Relaxed crystal structures

Ba2YbRuO6 (Fm-3m), relaxed in r2SCAN:
{"group": "Fm-3m", "cell": {"a": 8.292}, "sites": [["Ba", "8c", 0.25, 0.25, 0.25], ["Yb", "4a", 0, 0, 0], ["Ru", "4b", 0.5, 0.5, 0.5], ["O", "24e", 0.264, 0, 0]]}

BaMnRuH6 (Fdd2), relaxed in r2SCAN:
{"group": "Fdd2", "cell": {"a": 7.084, "b": 7.316, "c": 16.649}, "sites": [["Ba", "8a", 0, 0, 0.6086], ["Mn", "8a", 0, 0, 0.1872], ["Ru", "8a", 0, 0, 0.0181], ["H", "16b", 0.1542, 0.9625, 0.0937], ["H", "16b", 0.1918, 0.9934, 0.9564], ["H", "16b", 0.0048, 0.2333, 0.0031]]}

BaRuZnH6 (Fdd2), no spin, relaxed in r2SCAN:
{"group": "Fdd2", "cell": {"a": 6.985, "b": 7.098, "c": 16.498}, "sites": [["Ba", "8a", 0, 0, 0.6086], ["Zn", "8a", 0, 0, 0.1804], ["Ru", "8a", 0, 0, 0.0223], ["H", "16b", 0.1459, 0.906, 0.0938], ["H", "16b", 0.1847, 0.9735, 0.9567], ["H", "16b", 0.0967, 0.2163, 0.0211]]}

BaVRuH6 (Fdd2), relaxed in r2SCAN:
{"group": "Fdd2", "cell": {"a": 7.136, "b": 7.369, "c": 16.45}, "sites": [["Ba", "8a", 0, 0, 0.607], ["V", "8a", 0, 0, 0.1881], ["Ru", "8a", 0, 0, 0.0187], ["H", "16b", 0.1575, 0.9969, 0.0956], ["H", "16b", 0.1877, 0.9969, 0.9534], ["H", "16b", 0.9788, 0.2325, 0.0054]]}

BaCrRuH6 (P42/mmc), relaxed in r2SCAN:
{"group": "P4_2/mmc", "cell": {"a": 5.193, "c": 9.027}, "sites": [["Ba", "2f", 0.5, 0.5, 0.25], ["Cr", "2a", 0, 0, 0], ["Ru", "2c", 0, 0.5, 0], ["H", "8q", 0.2381, 0.2659, 0], ["H", "4i", 0, 0.5, 0.1884]]}

BaCrRuH6 (I41md), relaxed in r2SCAN:
{"group": "I4_1md", "cell": {"a": 5.021, "c": 17.21}, "sites": [["Ba", "4a", 0, 0, 0.625], ["Cr", "4a", 0, 0, 0.2144], ["Ru", "4a", 0, 0, 0.0099], ["H", "4a", 0, 0, 0.1123], ["H", "4a", 0, 0, 0.9151], ["H", "16c", 0.2411, 0.2431, 1.0065]]}

BaCoRuH6 (Cc), relaxed in r2SCAN:
{"group": "Cc", "cell": {"a": 6.945, "b": 6.981, "c": 8.639, "beta": 110.26}, "sites": [["Ba", "4a", 0, 0.0971, 0], ["Co", "4a", 0.041, 0.3897, 0.6721], ["Ru", "4a", 0.383, 0.1579, 0.7972], ["H", "4a", 0.1205, 0.2675, 0.3401], ["H", "4a", 0.1129, 0.1482, 0.7441], ["H", "4a", 0.3117, 0.3897, 0.7298], ["H", "4a", 0.3727, 0.0951, 0.6067], ["H", "4a", 0.3849, 0.2283, 0.9948], ["H", "4a", 0.4719, 0.0707, 0.3511]]}

BaCrRuH6 (C2/c), relaxed in r2SCAN:
{"group": "C2/c", "cell": {"a": 7.22, "b": 7.287, "c": 9.207, "beta": 95.67}, "sites": [["Ba", "4e", 0, 0.528, 0.25], ["Cr", "4a", 0, 0, 0], ["Ru", "4d", 0.25, 0.75, 0], ["H", "8f", 0.2005, 0.8169, 0.1696], ["H", "8f", 0.0127, 0.7522, 0.9492], ["H", "8f", 0.246, 0.9803, 0.9538]]}

BaCrRuH6 (Cc), relaxed in r2SCAN:
{"group": "Cc", "cell": {"a": 7.117, "b": 7.098, "c": 8.941, "beta": 110.14}, "sites": [["Ba", "4a", 0.1326, 0.3934, 0.6732], ["Cr", "4a", 0.6756, 0.3961, 0.7842], ["Ru", "4a", -0.0136, 0.1861, -0.0036], ["H", "4a", 0.2387, 0.2157, 0.1085], ["H", "4a", 0.0201, 0.9739, 0.0941], ["H", "4a", 0.7378, 0.1525, 0.9041], ["H", "4a", 0.9605, 0.4018, 0.9022], ["H", "4a", 0.9377, 0.2874, 0.1488], ["H", "4a", 0.039, 0.0849, 0.8389]]}

Ba2RuH6 (Fm-3m), relaxed in HSE06:
{"group": "Fm-3m", "cell": {"a": 8.01}, "sites": [["Ba", "8c", 0.25, 0.25, 0.25], ["Ru", "4a", 0, 0, 0], ["H", "24e", 0.2156, 0, 0]]}
